Relaxed structures: P-3m1 MgI2(0001) on P63/mmc WSe2(0001)

7 cells of MgI2(0001) on 12 of WSe2(0001), with [5-4-10] along [1-100]; the film is strained by +4.0% and +4.0% in the plane and −2.2% along its normal. The learned potential PET-MAD placed the film on the substrate, for up to three pairs of terminations. DFT then relaxed up to 6 Å on each side of the interface, with the rest of the substrate held and the rest of the film rigid, and the same atoms of each slab alone.

The interface (42 I, 21 Mg, 96 Se and 48 W atoms), relaxed in r2SCAN+rVV10:
207
Lattice="0 11.4292 0 -9.8979 -5.7146 0 0 0 57.6" pbc="T T F"
Se -9.892 -1.912 7.064
Se -6.592 -1.912 7.064
Se -8.242 0.946 7.064
Se -4.942 0.946 7.064
Se -1.643 0.946 7.064
Se -9.892 3.803 7.064
Se -6.592 3.803 7.064
Se -3.293 3.803 7.064
Se -8.242 6.66 7.064
Se -4.942 6.66 7.064
Se -1.643 6.66 7.064
Se -3.293 9.518 7.064
W -9.894 -3.816 8.727
W -8.245 -0.959 8.727
W -4.945 -0.959 8.727
W -9.894 1.898 8.727
W -6.595 1.898 8.727
W -3.296 1.898 8.727
W -8.245 4.755 8.727
W -4.945 4.755 8.727
W -1.646 4.755 8.727
W -6.595 7.613 8.727
W -3.296 7.613 8.727
W -1.646 10.47 8.727
Se -9.894 -1.912 10.388
Se -6.595 -1.912 10.388
Se -8.245 0.945 10.388
Se -4.945 0.945 10.388
Se -1.646 0.945 10.388
Se -9.894 3.802 10.388
Se -6.595 3.802 10.388
Se -3.296 3.802 10.388
Se -8.245 6.66 10.388
Se -4.945 6.66 10.388
Se -1.646 6.66 10.388
Se -3.296 9.517 10.388
Se -6.599 -3.81 13.704
Se -8.248 -0.952 13.704
Se -4.949 -0.952 13.704
Se -1.65 -0.952 13.704
Se -6.599 1.905 13.704
Se -3.299 1.905 13.704
Se 0 1.905 13.704
Se -8.248 4.762 13.704
Se -4.949 4.762 13.704
Se -1.65 4.762 13.704
Se -3.299 7.619 13.704
Se 0 7.619 13.704
W -8.248 -4.762 15.37
W -6.599 -1.905 15.37
W -3.299 -1.905 15.37
W -8.248 0.952 15.37
W -4.949 0.952 15.37
W -1.65 0.952 15.37
W -6.599 3.81 15.37
W -3.299 3.81 15.37
W 0 3.81 15.37
W -4.949 6.667 15.37
W -1.65 6.667 15.37
W 0 9.524 15.37
Se -6.599 -3.81 17.036
Se -8.248 -0.952 17.036
Se -4.949 -0.952 17.036
Se -1.65 -0.952 17.036
Se -6.599 1.905 17.036
Se -3.299 1.905 17.036
Se 0 1.905 17.036
Se -8.248 4.762 17.036
Se -4.949 4.762 17.036
Se -1.65 4.762 17.036
Se -3.299 7.619 17.036
Se 0 7.619 17.036
Se -8.248 -4.762 20.245
Se -6.599 -1.905 20.245
Se -3.299 -1.905 20.245
Se -8.248 0.952 20.245
Se -4.949 0.952 20.245
Se -1.65 0.952 20.245
Se -6.599 3.81 20.245
Se -3.299 3.81 20.245
Se 0 3.81 20.245
Se -4.949 6.667 20.245
Se -1.65 6.667 20.245
Se 0 9.524 20.245
W -6.599 -3.81 21.912
W -8.248 -0.952 21.912
W -4.949 -0.952 21.912
W -1.65 -0.952 21.912
W -6.599 1.905 21.912
W -3.299 1.905 21.912
W 0 1.905 21.912
W -8.248 4.762 21.912
W -4.949 4.762 21.912
W -1.65 4.762 21.912
W -3.299 7.619 21.912
W 0 7.619 21.912
Se -8.248 -4.762 23.578
Se -6.599 -1.905 23.578
Se -3.299 -1.905 23.578
Se -8.248 0.952 23.578
Se -4.949 0.952 23.578
Se -1.65 0.952 23.578
Se -6.599 3.81 23.578
Se -3.299 3.81 23.578
Se 0 3.81 23.578
Se -4.949 6.667 23.578
Se -1.65 6.667 23.578
Se 0 9.524 23.578
Se -6.609 -3.795 26.875
Se -8.259 -0.942 26.875
Se -4.959 -0.949 26.871
Se -1.662 -0.943 26.879
Se -6.614 1.916 26.856
Se -3.305 1.913 26.859
Se -0.009 1.919 26.876
Se -8.267 4.781 26.868
Se -4.955 4.781 26.857
Se -1.651 4.779 26.871
Se -3.304 7.634 26.879
Se -0.014 7.636 26.877
W -8.257 -4.747 28.542
W -6.61 -1.892 28.543
W -3.311 -1.893 28.548
W -8.259 0.968 28.535
W -4.962 0.965 28.521
W -1.661 0.964 28.539
W -6.608 3.825 28.517
W -3.308 3.821 28.521
W -0.009 3.822 28.544
W -4.957 6.68 28.536
W -1.658 6.679 28.547
W -0.01 9.54 28.545
Se -6.604 -3.799 30.209
Se -8.259 -0.933 30.209
Se -4.965 -0.929 30.203
Se -1.662 -0.936 30.214
Se -6.604 1.928 30.181
Se -3.321 1.918 30.185
Se -0.013 1.915 30.21
Se -8.245 4.774 30.199
Se -4.956 4.766 30.182
Se -1.667 4.766 30.203
Se -3.311 7.627 30.214
Se -0.004 7.635 30.212
I -8.159 -2.801 33.884
I -3.906 -1.984 33.886
I -6.745 1.262 33.911
I -2.483 2.105 33.906
I -9.581 4.538 33.888
I -5.346 5.378 33.908
I -1.093 6.185 33.886
Mg -8.633 -0.357 35.508
Mg -4.38 0.458 35.51
Mg -0.141 1.282 35.507
Mg -7.224 3.729 35.51
Mg -2.971 4.555 35.509
Mg -5.803 7.819 35.506
Mg -1.56 8.627 35.501
I -6.269 -1.177 37.12
I -2.031 -0.352 37.118
I -9.102 2.097 37.117
I -4.858 2.915 37.113
I -0.612 3.738 37.119
I -7.696 6.181 37.118
I -3.443 6.998 37.118
I -8.158 -2.8 40.607
I -3.916 -1.983 40.607
I -6.744 1.282 40.607
I -2.502 2.099 40.607
I -9.572 4.548 40.607
I -5.33 5.364 40.607
I -1.088 6.18 40.607
Mg -8.629 -0.35 42.218
Mg -4.387 0.466 42.218
Mg -0.145 1.283 42.218
Mg -7.215 3.732 42.218
Mg -2.973 4.548 42.218
Mg -5.801 7.814 42.218
Mg -1.559 8.63 42.218
I -6.272 -1.167 43.83
I -2.03 -0.35 43.83
I -9.101 2.099 43.83
I -4.859 2.915 43.83
I -0.617 3.732 43.83
I -7.686 6.181 43.83
I -3.445 6.997 43.83
I -8.15 -2.798 47.336
I -3.908 -1.982 47.336
I -6.736 1.284 47.336
I -2.494 2.1 47.336
I -9.564 4.549 47.336
I -5.322 5.365 47.336
I -1.08 6.182 47.336
Mg -8.619 -0.349 48.944
Mg -4.377 0.468 48.944
Mg -0.135 1.284 48.944
Mg -7.205 3.733 48.944
Mg -2.963 4.55 48.944
Mg -5.791 7.815 48.944
Mg -1.549 8.631 48.944
I -6.265 -1.166 50.546
I -2.023 -0.35 50.546
I -9.093 2.099 50.546
I -4.851 2.916 50.546
I -0.609 3.732 50.546
I -7.679 6.181 50.546
I -3.437 6.998 50.546

The strained slab of P-3m1 MgI2(0001) alone (42 I and 21 Mg atoms), relaxed in r2SCAN+rVV10:
63
Lattice="0 11.4292 0 -9.8979 -5.7146 0 0 0 30.24" pbc="T T F"
I -8.157 -2.795 6.793
I -3.915 -1.979 6.793
I -6.743 1.287 6.793
I -2.501 2.103 6.793
I -9.571 4.552 6.793
I -5.329 5.369 6.793
I -1.087 6.185 6.793
Mg -8.627 -0.347 8.394
Mg -4.385 0.47 8.394
Mg -0.143 1.286 8.394
Mg -7.213 3.735 8.394
Mg -2.971 4.552 8.394
Mg -5.799 7.817 8.394
Mg -1.557 8.634 8.394
I -6.271 -1.163 10.002
I -2.029 -0.347 10.002
I -9.099 2.102 10.002
I -4.857 2.918 10.002
I -0.615 3.735 10.002
I -7.685 6.184 10.002
I -3.443 7 10.002
I -8.156 -2.798 13.509
I -3.914 -1.982 13.509
I -6.742 1.284 13.509
I -2.5 2.1 13.509
I -9.57 4.549 13.509
I -5.328 5.365 13.509
I -1.086 6.182 13.509
Mg -8.627 -0.349 15.12
Mg -4.385 0.468 15.12
Mg -0.143 1.284 15.12
Mg -7.213 3.733 15.12
Mg -2.971 4.55 15.12
Mg -5.799 7.815 15.12
Mg -1.557 8.631 15.12
I -6.27 -1.165 16.731
I -2.028 -0.349 16.731
I -9.098 2.1 16.731
I -4.856 2.917 16.731
I -0.614 3.733 16.731
I -7.684 6.182 16.731
I -3.442 6.999 16.731
I -8.148 -2.797 20.237
I -3.906 -1.98 20.237
I -6.734 1.285 20.237
I -2.492 2.101 20.237
I -9.562 4.551 20.237
I -5.32 5.367 20.237
I -1.078 6.183 20.237
Mg -8.617 -0.347 21.845
Mg -4.375 0.469 21.845
Mg -0.133 1.286 21.845
Mg -7.203 3.735 21.845
Mg -2.961 4.551 21.845
Mg -5.789 7.816 21.845
Mg -1.547 8.633 21.845
I -6.263 -1.165 23.447
I -2.021 -0.348 23.447
I -9.091 2.101 23.447
I -4.849 2.917 23.447
I -0.607 3.734 23.447
I -7.677 6.183 23.447
I -3.435 6.999 23.447
